Relaxed structures: Fm-3m Rb2Se(111) on P-3m1 CaMg2N2(0001)

3 cells of Rb2Se(111) on 7 of CaMg2N2(0001), with [1-21] along [5-4-10]; the film is strained by −4.8% and −4.8% in the plane and +4.8% along its normal. The learned potential PET-MAD placed the film on the substrate, for up to three pairs of terminations. DFT then relaxed up to 6 Å on each side of the interface, with the rest of the substrate held and the rest of the film rigid, and the same atoms of each slab alone.

The interface (21 Ca, 42 Mg, 42 N, 24 Rb and 12 Se atoms), relaxed in r2SCAN+rVV10:
141
Lattice="-1.7616 9.1534 0 -7.0463 -6.1023 0 0 0 50.4" pbc="T T F"
Mg -7.046 -2.032 7.113
Mg -3.523 -2.032 7.113
Mg -5.285 1.019 7.113
Mg -1.761 1.019 7.113
Mg -7.046 4.07 7.113
Mg -3.523 4.07 7.113
Mg -1.761 7.121 7.113
N -7.046 -4.067 7.705
N -5.284 -1.016 7.705
N -1.761 -1.016 7.705
N -7.046 2.035 7.705
N -3.522 2.035 7.705
N -5.284 5.086 7.705
N -1.761 5.086 7.705
Ca -5.278 -3.047 9.306
Ca -7.04 0.004 9.306
Ca -3.516 0.004 9.306
Ca -8.801 3.055 9.306
Ca -5.278 3.055 9.306
Ca -1.755 3.055 9.306
Ca -3.516 6.106 9.306
N -7.045 -2.035 10.932
N -3.522 -2.034 10.932
N -5.284 1.017 10.932
N -1.761 1.017 10.932
N -7.045 4.068 10.932
N -3.522 4.068 10.932
N -1.761 7.119 10.932
Mg -7.046 -4.068 11.477
Mg -5.284 -1.017 11.477
Mg -1.761 -1.017 11.477
Mg -7.046 2.034 11.477
Mg -3.522 2.034 11.477
Mg -5.284 5.085 11.477
Mg -1.761 5.085 11.477
Mg -7.046 -2.034 13.167
Mg -3.523 -2.034 13.167
Mg -5.285 1.017 13.167
Mg -1.762 1.017 13.167
Mg -7.046 4.068 13.167
Mg -3.523 4.068 13.167
Mg -1.762 7.119 13.167
N -7.046 -4.068 13.725
N -5.285 -1.017 13.725
N -1.762 -1.017 13.725
N -7.046 2.034 13.725
N -3.523 2.034 13.725
N -5.285 5.085 13.725
N -1.762 5.085 13.725
Ca -5.285 -3.051 15.341
Ca -7.046 0 15.341
Ca -3.523 0 15.341
Ca 0 0 15.341
Ca -5.285 3.051 15.341
Ca -1.762 3.051 15.341
Ca -3.523 6.102 15.341
N -7.046 -2.034 16.958
N -3.523 -2.034 16.958
N -5.285 1.017 16.958
N -1.762 1.017 16.958
N -7.046 4.068 16.958
N -3.523 4.068 16.958
N -1.762 7.119 16.958
Mg -7.046 -4.068 17.516
Mg -5.285 -1.017 17.516
Mg -1.762 -1.017 17.516
Mg -7.046 2.034 17.516
Mg -3.523 2.034 17.516
Mg -5.285 5.085 17.516
Mg -1.762 5.085 17.516
Mg -7.05 -2.036 19.212
Mg -3.544 -2.037 19.213
Mg -5.284 1.019 19.207
Mg -1.761 1.012 19.212
Mg -7.041 4.074 19.212
Mg -3.512 4.052 19.213
Mg -1.755 7.135 19.212
N -7.045 -4.069 19.781
N -5.295 -1.015 19.77
N -1.768 -1.021 19.767
N -7.041 2.042 19.768
N -3.519 2.025 19.768
N -5.279 5.082 19.769
N -1.76 5.09 19.768
Ca -3.527 6.099 21.298
Ca -7.028 -6.053 21.411
Ca -5.335 -3.064 21.434
Ca -7.042 0.005 21.363
Ca -3.534 -0.001 21.369
Ca -5.28 3.049 21.377
Ca -1.726 3.008 21.422
N -3.526 -2.015 22.939
N -5.284 1.018 22.939
N -3.536 4.058 22.93
N -1.749 7.111 22.915
N -7.061 -2.032 23.036
N -1.763 1 23
N -7.03 4.07 23.028
Mg -1.735 -1.056 23.466
Mg -7.045 2.013 23.544
Mg -3.53 2.03 23.55
Mg -5.253 5.129 23.503
Mg -1.812 5.092 23.475
Mg -5.285 -1.001 23.562
Mg -7.053 -4.09 23.819
Rb -7.696 -1.054 26.426
Rb -2.57 -0.236 26.405
Rb -5.828 3.809 26.403
Se -7.122 -4.24 27.084
Se -3.607 5.928 27.713
Se -5.362 0.84 27.754
Rb -4.849 -2.297 28.843
Rb -8.339 1.966 28.832
Rb -2.906 2.857 28.837
Rb -7.125 -4.249 31.129
Rb -5.364 0.836 31.129
Rb -3.602 5.921 31.129
Se -4.777 -2.216 32.41
Se -8.301 1.852 32.41
Se -3.016 2.869 32.41
Rb -7.714 -1.198 33.694
Rb -2.429 -0.181 33.694
Rb -5.952 3.888 33.694
Rb -4.776 -2.215 35.966
Rb -8.3 1.853 35.966
Rb -3.015 2.87 35.966
Se -7.713 -1.199 37.248
Se -2.429 -0.182 37.248
Se -5.952 3.886 37.248
Rb -7.127 -4.249 38.531
Rb -5.365 0.837 38.531
Rb -3.604 5.922 38.531
Rb -7.718 -1.2 40.771
Rb -2.433 -0.183 40.771
Rb -5.956 3.885 40.771
Se -7.139 -4.251 42.102
Se -5.377 0.834 42.102
Se -3.616 5.919 42.102
Rb -4.788 -2.218 43.462
Rb -8.311 1.851 43.462
Rb -3.026 2.867 43.462

The strained slab of Fm-3m Rb2Se(111) alone (24 Rb and 12 Se atoms), relaxed in r2SCAN+rVV10:
36
Lattice="-1.7616 9.1534 0 -7.0463 -6.1023 0 0 0 30.72" pbc="T T F"
Rb -7.715 -1.207 6.788
Rb -2.43 -0.19 6.788
Rb -5.953 3.878 6.788
Se -7.128 -4.259 8.093
Se -5.366 0.826 8.093
Se -3.605 5.912 8.093
Rb -4.779 -2.226 9.423
Rb -8.302 1.842 9.423
Rb -3.017 2.86 9.423
Rb -7.124 -4.261 11.659
Rb -5.363 0.824 11.659
Rb -3.601 5.91 11.659
Se -4.776 -2.228 12.94
Se -8.3 1.841 12.94
Se -3.015 2.857 12.94
Rb -7.713 -1.209 14.223
Rb -2.428 -0.192 14.223
Rb -5.951 3.876 14.223
Rb -4.776 -2.227 16.496
Rb -8.299 1.842 16.496
Rb -3.014 2.859 16.496
Se -7.712 -1.211 17.778
Se -2.428 -0.194 17.778
Se -5.951 3.875 17.778
Rb -7.126 -4.26 19.061
Rb -5.364 0.825 19.061
Rb -3.603 5.91 19.061
Rb -7.717 -1.212 21.301
Rb -2.432 -0.195 21.301
Rb -5.955 3.873 21.301
Se -7.138 -4.263 22.632
Se -5.376 0.822 22.632
Se -3.615 5.907 22.632
Rb -4.787 -2.229 23.992
Rb -8.31 1.839 23.992
Rb -3.025 2.856 23.992
